Relaxed structures: Cmcm ScGe(010) on F-43m CuCl(110)

4 cells of ScGe(010) on 3 of CuCl(110), with [001] along [1-10]; the film is strained by +0.3% and −0.3% in the plane and +0.1% along its normal. The learned potential PET-MAD placed the film on the substrate, for up to three pairs of terminations. DFT then relaxed up to 6 Å on each side of the interface, with the rest of the substrate held and the rest of the film rigid, and the same atoms of each slab alone.

The interface (36 Cl, 36 Cu, 24 Ge and 24 Sc atoms), relaxed in r2SCAN+rVV10:
120
Lattice="3.7683 0 0 0 15.9874 0 0 0 50.4" pbc="T T F"
Cl 0.012 3.621 7.376
Cl 0.012 8.95 7.376
Cl 0.012 14.279 7.376
Cu 1.899 2.866 8.442
Cu 1.899 8.195 8.442
Cu 1.899 13.525 8.442
Cu 0.015 4.483 9.413
Cu 0.015 9.812 9.413
Cu 0.015 15.141 9.413
Cl 1.891 0.84 9.516
Cl 1.891 6.169 9.516
Cl 1.891 11.498 9.516
Cu 1.88 2.542 10.983
Cu 1.88 7.871 10.983
Cu 1.88 13.2 10.983
Cl 3.767 3.783 11.549
Cl 3.767 9.112 11.549
Cl 3.767 14.441 11.549
Cu 0 0 13.237
Cl 1.884 1.332 13.237
Cu 0 5.329 13.237
Cl 1.884 6.661 13.237
Cu 0 10.658 13.237
Cl 1.884 11.991 13.237
Cu 1.884 2.665 15.121
Cl 0 3.997 15.121
Cu 1.884 7.994 15.121
Cl 0 9.326 15.121
Cu 1.884 13.323 15.121
Cl 0 14.655 15.121
Cu 0 0 17.005
Cl 1.884 1.332 17.005
Cu 0 5.329 17.005
Cl 1.884 6.661 17.005
Cu 0 10.658 17.005
Cl 1.884 11.991 17.005
Cu 1.884 2.665 18.889
Cl 0 3.997 18.889
Cu 1.884 7.994 18.889
Cl 0 9.326 18.889
Cu 1.884 13.323 18.889
Cl 0 14.655 18.889
Cu 0 0 20.773
Cl 1.884 1.332 20.773
Cu 0 5.329 20.773
Cl 1.884 6.661 20.773
Cu 0 10.658 20.773
Cl 1.884 11.991 20.773
Cu 1.884 2.665 22.658
Cl 0 3.997 22.658
Cu 1.884 7.994 22.658
Cl 0 9.326 22.658
Cu 1.884 13.323 22.658
Cl 0 14.655 22.658
Cl 1.428 1.119 24.29
Cl 1.855 11.783 24.429
Cl 1.621 6.652 24.559
Cu 3.077 15.656 24.624
Cu 3.32 5.181 24.656
Cu 3.732 10.213 24.796
Cu 2.103 2.87 25.459
Cu 1.87 8.643 25.688
Cu 2.031 13.549 25.796
Cl 0.148 3.744 26.314
Cl 0.121 14.716 26.463
Cl 3.734 9.38 26.933
Cl 1.97 1.251 27.882
Cl 1.927 12.377 27.949
Cl 1.971 5.878 28.024
Cu 0.066 4.465 28.635
Cu 0.069 15.842 28.57
Cu 0.039 10.988 28.703
Sc 1.949 1.458 30.372
Sc 1.945 13.409 30.357
Sc 1.949 5.586 30.479
Sc 1.945 9.49 30.494
Ge 0.065 3.502 30.808
Ge 0.063 7.543 30.896
Ge 0.063 15.411 30.861
Ge 0.062 11.449 30.995
Ge 1.947 3.523 32.649
Ge 1.946 7.519 32.713
Ge 1.946 11.505 32.747
Ge 1.945 15.501 32.687
Sc 0.062 1.506 33.119
Sc 0.063 5.508 33.171
Sc 0.062 9.5 33.196
Sc 0.062 13.515 33.15
Sc 1.945 3.508 35.431
Sc 1.945 7.505 35.431
Sc 1.945 11.502 35.431
Sc 1.945 15.498 35.431
Ge 0.061 1.509 35.903
Ge 0.061 5.506 35.903
Ge 0.061 9.503 35.903
Ge 0.061 13.5 35.903
Ge 1.945 1.509 37.711
Ge 1.945 5.506 37.711
Ge 1.945 9.503 37.711
Ge 1.945 13.5 37.711
Sc 0.061 3.508 38.183
Sc 0.061 7.505 38.183
Sc 0.061 11.502 38.183
Sc 0.061 15.498 38.183
Sc 1.938 1.51 40.455
Sc 1.938 5.506 40.455
Sc 1.938 9.503 40.455
Sc 1.938 13.5 40.455
Ge 0.054 3.508 40.927
Ge 0.054 7.505 40.927
Ge 0.054 11.502 40.927
Ge 0.054 15.499 40.927
Ge 1.937 3.512 42.828
Ge 1.937 7.509 42.828
Ge 1.937 11.506 42.828
Ge 1.937 15.503 42.828
Sc 0.053 1.514 43.068
Sc 0.053 5.511 43.068
Sc 0.053 9.508 43.068
Sc 0.053 13.505 43.068

The strained slab of Cmcm ScGe(010) alone (24 Ge and 24 Sc atoms), relaxed in r2SCAN+rVV10:
48
Lattice="3.7683 0 0 0 15.9874 0 0 0 25.6" pbc="T T F"
Sc 1.931 1.49 6.528
Sc 1.931 5.487 6.528
Sc 1.931 9.484 6.528
Sc 1.931 13.481 6.528
Ge 0.046 3.489 6.748
Ge 0.046 7.486 6.748
Ge 0.046 11.482 6.748
Ge 0.046 15.479 6.748
Ge 1.931 3.487 8.687
Ge 1.931 7.484 8.687
Ge 1.931 11.481 8.687
Ge 1.931 15.478 8.687
Sc 0.047 1.489 9.147
Sc 0.047 5.486 9.147
Sc 0.047 9.482 9.147
Sc 0.047 13.479 9.147
Sc 1.933 3.487 11.424
Sc 1.933 7.484 11.424
Sc 1.933 11.481 11.424
Sc 1.933 15.478 11.424
Ge 0.049 1.489 11.896
Ge 0.049 5.486 11.896
Ge 0.049 9.482 11.896
Ge 0.049 13.479 11.896
Ge 1.933 1.489 13.704
Ge 1.933 5.486 13.704
Ge 1.933 9.482 13.704
Ge 1.933 13.479 13.704
Sc 0.049 3.487 14.176
Sc 0.049 7.484 14.176
Sc 0.049 11.481 14.176
Sc 0.049 15.478 14.176
Sc 1.926 1.489 16.448
Sc 1.926 5.486 16.448
Sc 1.926 9.483 16.448
Sc 1.926 13.479 16.448
Ge 0.042 3.488 16.921
Ge 0.042 7.484 16.921
Ge 0.042 11.481 16.921
Ge 0.042 15.478 16.921
Ge 1.925 3.491 18.822
Ge 1.925 7.488 18.822
Ge 1.925 11.485 18.822
Ge 1.925 15.482 18.822
Sc 0.041 1.493 19.061
Sc 0.041 5.49 19.061
Sc 0.041 9.487 19.061
Sc 0.041 13.484 19.061
